Relaxed structures: I4/m Nb4N5(001) on Fm-3m PbSe(100)

2 cells of Nb4N5(001) on 5 of PbSe(100), with [1-10] along [01-3]; the film is strained by +0.1% and +0.1% in the plane and +0.3% along its normal. The learned potential PET-MAD placed the film on the substrate, for up to three pairs of terminations. DFT then relaxed up to 6 Å on each side of the interface, with the rest of the substrate held and the rest of the film rigid, and the same atoms of each slab alone.

The interface (60 N, 48 Nb, 40 Pb and 40 Se atoms), relaxed in r2SCAN+rVV10:
188
Lattice="4.3452 8.6904 0 -8.6904 4.3452 0 0 0 50.4" pbc="T T F"
Se -4.348 4.338 7.635
Se -0.002 4.338 7.635
Se -4.348 8.683 7.635
Se -0.003 8.683 7.635
Se -4.348 13.028 7.635
Pb -2.178 2.171 7.655
Pb -6.523 6.516 7.655
Pb -2.178 6.516 7.655
Pb 2.167 6.516 7.655
Pb -2.178 10.861 7.655
Se -2.177 2.169 10.54
Pb -4.349 4.345 10.532
Pb -0.003 4.345 10.532
Se -6.522 6.514 10.54
Se -2.177 6.514 10.54
Se 2.168 6.514 10.54
Pb -4.349 8.69 10.532
Pb -0.003 8.69 10.532
Pb 4.342 8.69 10.532
Se -2.177 10.859 10.54
Se 0 0 13.741
Pb -2.173 2.173 13.741
Se -4.345 4.345 13.741
Se 0 4.345 13.741
Pb -6.518 6.518 13.741
Pb -2.173 6.518 13.741
Pb 2.173 6.518 13.741
Se -4.345 8.69 13.741
Se 0 8.69 13.741
Pb -2.173 10.863 13.741
Pb 0 0 16.814
Se -2.173 2.173 16.814
Pb -4.345 4.345 16.814
Pb 0 4.345 16.814
Se -6.518 6.518 16.814
Se -2.173 6.518 16.814
Se 2.173 6.518 16.814
Pb -4.345 8.69 16.814
Pb 0 8.69 16.814
Se -2.173 10.863 16.814
Se 0 0 19.886
Pb -2.173 2.173 19.886
Se -4.345 4.345 19.886
Se 0 4.345 19.886
Pb -6.518 6.518 19.886
Pb -2.173 6.518 19.886
Pb 2.173 6.518 19.886
Se -4.345 8.69 19.886
Se 0 8.69 19.886
Pb -2.173 10.863 19.886
Pb 0 0 22.959
Se -2.173 2.173 22.959
Pb -4.345 4.345 22.959
Pb 0 4.345 22.959
Se -6.518 6.518 22.959
Se -2.173 6.518 22.959
Se 2.173 6.518 22.959
Pb -4.345 8.69 22.959
Pb 0 8.69 22.959
Se -2.173 10.863 22.959
Se 0.007 8.688 26.018
Pb -2.228 2.094 26.055
Se -4.322 4.337 26.093
Se -0.012 4.336 26.099
Pb -6.512 6.49 26.083
Pb 2.107 6.547 26.094
Pb -2.107 6.566 26.09
Se -4.342 8.697 26.116
Pb -2.12 10.771 26.068
Se -4.348 13.006 26.112
Pb -4.349 4.229 28.934
Pb 0.026 4.188 28.942
Se -6.522 6.513 28.944
Pb -4.369 12.866 28.943
Pb -4.391 8.445 28.987
Se -2.177 2.216 29.084
Se -2.125 6.578 29.089
Se 2.144 6.589 29.102
Se -2.153 10.892 29.08
Pb -0.029 8.646 30.214
N -2.161 4.457 31.828
N -4.319 11.004 31.827
N -4.387 2.312 31.855
N -0.077 2.256 31.923
N -6.46 4.453 31.891
N 2.153 4.492 31.899
N 0.073 6.629 31.861
N -4.214 6.69 31.923
N -2.241 8.755 31.895
N 2.271 8.876 31.897
Nb -2.273 2.373 31.978
Nb -2.062 6.512 31.988
Nb 2.193 6.722 31.989
Nb -2.129 10.903 31.984
Nb -8.549 4.446 32.067
Nb 0.096 4.372 32.063
Nb -4.402 4.579 32.061
Nb -4.441 8.912 32.072
N -2.105 2.291 34.03
Nb -4.436 6.597 34.049
N -2.205 6.645 34.031
N 2.18 6.594 34.032
N 0.018 8.815 34.04
Nb 2.071 8.757 34.042
Nb -2.037 8.875 34.042
N -2.145 11.039 34.029
N -0.034 0.13 34.062
Nb -4.271 2.195 34.052
Nb 0.131 2.345 34.054
N -4.344 4.423 34.062
N 0.034 4.517 34.063
Nb -6.548 4.582 34.074
N -6.498 6.643 34.092
Nb -0.041 6.746 34.061
Nb -6.452 8.7 34.076
N -4.277 8.812 34.063
Nb -2.222 2.392 36.14
Nb -0.087 4.425 36.149
Nb -4.226 4.522 36.147
Nb -2.085 6.553 36.141
Nb 2.284 6.707 36.129
Nb -2.25 10.925 36.125
N -4.385 2.335 36.227
N -0.039 2.251 36.231
Nb -8.62 4.372 36.156
N -6.451 4.426 36.235
N -2.156 4.471 36.176
N 2.141 4.517 36.236
N 0.077 6.612 36.231
N -4.269 6.693 36.23
N -2.199 8.755 36.224
Nb -4.38 8.914 36.161
N 2.237 8.877 36.225
N -4.328 10.989 36.176
N -0.039 0.173 38.32
Nb -4.261 2.208 38.336
N -2.099 2.254 38.321
Nb 0.11 2.364 38.331
N -4.371 4.413 38.319
N 0.06 4.528 38.319
Nb -6.567 4.558 38.337
N -6.497 6.642 38.324
Nb -4.417 6.577 38.335
N 2.147 6.586 38.319
N -2.212 6.691 38.32
Nb -0.049 6.73 38.337
Nb -6.434 8.726 38.336
Nb 2.101 8.749 38.335
N -4.272 8.772 38.321
N 0.021 8.815 38.324
Nb -2.062 8.882 38.331
N -2.113 11.046 38.319
N -2.153 4.469 40.435
N -4.326 10.987 40.435
N -4.358 2.28 40.488
N 0.038 2.265 40.487
Nb -2.181 2.409 40.467
Nb -8.646 4.357 40.463
Nb -0.093 4.442 40.464
N -6.469 4.489 40.489
Nb -4.215 4.498 40.462
N 2.16 4.453 40.488
Nb -2.128 6.53 40.463
N -4.348 6.674 40.49
N 0.049 6.662 40.489
Nb 2.303 6.671 40.462
N -2.135 8.783 40.487
N 2.17 8.846 40.49
Nb -4.353 8.927 40.467
Nb -2.266 10.96 40.464
Nb -4.239 2.321 42.449
Nb 0 2.385 42.45
Nb -6.412 8.839 42.449
Nb -2.172 8.903 42.45
Nb -6.59 4.443 42.454
Nb -4.307 6.556 42.452
Nb -0.072 6.616 42.454
Nb 2.211 8.729 42.452
N -0.013 0.218 42.645
N -2.119 2.204 42.644
N -4.424 4.436 42.644
N 0.11 4.501 42.645
N 2.094 6.609 42.644
N -2.186 6.735 42.645
N -4.292 8.722 42.644
N -2.062 11.018 42.645
N -6.498 6.644 42.78
N 0.019 8.816 42.78

The strained slab of I4/m Nb4N5(001) alone (60 N and 48 Nb atoms), relaxed in r2SCAN+rVV10:
108
Lattice="4.3452 8.6904 0 -8.6904 4.3452 0 0 0 25.6" pbc="T T F"
N -2.152 4.462 7.233
N -4.325 10.98 7.232
N -0.068 2.224 7.426
N -4.39 2.372 7.424
N -6.43 4.381 7.423
N 2.127 4.545 7.424
N 0.087 6.553 7.423
N -4.236 6.702 7.425
N -2.24 8.741 7.426
N 2.281 8.875 7.425
Nb -2.26 2.298 7.597
Nb 0.019 4.358 7.597
Nb -8.562 4.452 7.597
Nb -4.324 4.569 7.597
Nb -2.044 6.625 7.597
Nb 2.194 6.741 7.597
Nb -4.432 8.816 7.597
Nb -2.154 10.876 7.597
N -0.02 0.114 9.573
Nb -4.281 2.171 9.599
N -2.112 2.292 9.573
Nb 0.139 2.334 9.598
N -4.322 4.422 9.574
N 0.018 4.502 9.572
Nb -6.541 4.58 9.599
N -6.497 6.635 9.587
Nb -4.444 6.591 9.598
N -2.192 6.632 9.573
N 2.196 6.595 9.574
Nb -0.023 6.753 9.599
Nb -6.454 8.689 9.599
N -4.284 8.81 9.573
N 0.021 8.807 9.587
Nb 2.074 8.763 9.597
Nb -2.033 8.852 9.598
N -2.155 11.02 9.572
Nb -2.213 2.39 11.678
Nb -8.608 4.362 11.677
Nb -0.079 4.403 11.675
Nb -4.225 4.523 11.677
N -2.152 4.463 11.717
Nb -2.091 6.535 11.677
Nb 2.292 6.695 11.677
Nb -4.385 8.907 11.678
Nb -2.251 10.921 11.675
N -4.325 10.98 11.717
N -0.029 2.235 11.762
N -4.379 2.339 11.763
N -6.442 4.413 11.763
N 2.139 4.512 11.763
N 0.076 6.586 11.763
N -4.273 6.69 11.762
N -2.201 8.753 11.762
N 2.244 8.863 11.762
N -0.037 0.165 13.85
N -4.368 4.405 13.85
N 0.063 4.52 13.849
N 2.15 6.578 13.85
N -2.209 6.683 13.85
N -2.11 11.037 13.849
Nb -4.259 2.2 13.866
N -2.096 2.246 13.851
Nb 0.113 2.356 13.862
Nb -6.564 4.55 13.868
N -6.494 6.634 13.855
Nb -4.414 6.569 13.866
Nb -0.046 6.722 13.868
Nb -6.431 8.718 13.866
Nb 2.104 8.741 13.866
N -4.269 8.764 13.851
N 0.023 8.807 13.855
Nb -2.06 8.874 13.862
N -4.355 2.272 16.018
N 0.04 2.257 16.017
Nb -2.178 2.401 15.997
Nb -8.643 4.349 15.994
Nb -0.09 4.434 15.995
N 2.163 4.445 16.018
N -6.466 4.481 16.02
Nb -4.212 4.49 15.993
N -2.15 4.461 15.965
Nb -2.125 6.522 15.994
N -4.345 6.666 16.02
N 0.051 6.654 16.02
Nb 2.306 6.662 15.993
N -2.132 8.775 16.017
N 2.173 8.838 16.02
Nb -4.351 8.919 15.997
N -4.323 10.979 15.965
Nb -2.263 10.952 15.995
Nb -4.237 2.313 17.98
Nb 0.003 2.377 17.98
Nb -6.587 4.435 17.984
Nb -4.304 6.548 17.982
Nb -0.069 6.608 17.984
Nb 2.213 8.72 17.982
Nb -6.409 8.831 17.98
Nb -2.17 8.895 17.98
N -0.011 0.209 18.175
N -2.117 2.196 18.174
N -4.422 4.428 18.174
N 0.113 4.492 18.176
N 2.096 6.601 18.174
N -2.183 6.727 18.175
N -4.289 8.714 18.174
N -2.06 11.01 18.176
N -6.496 6.636 18.31
N 0.022 8.808 18.31
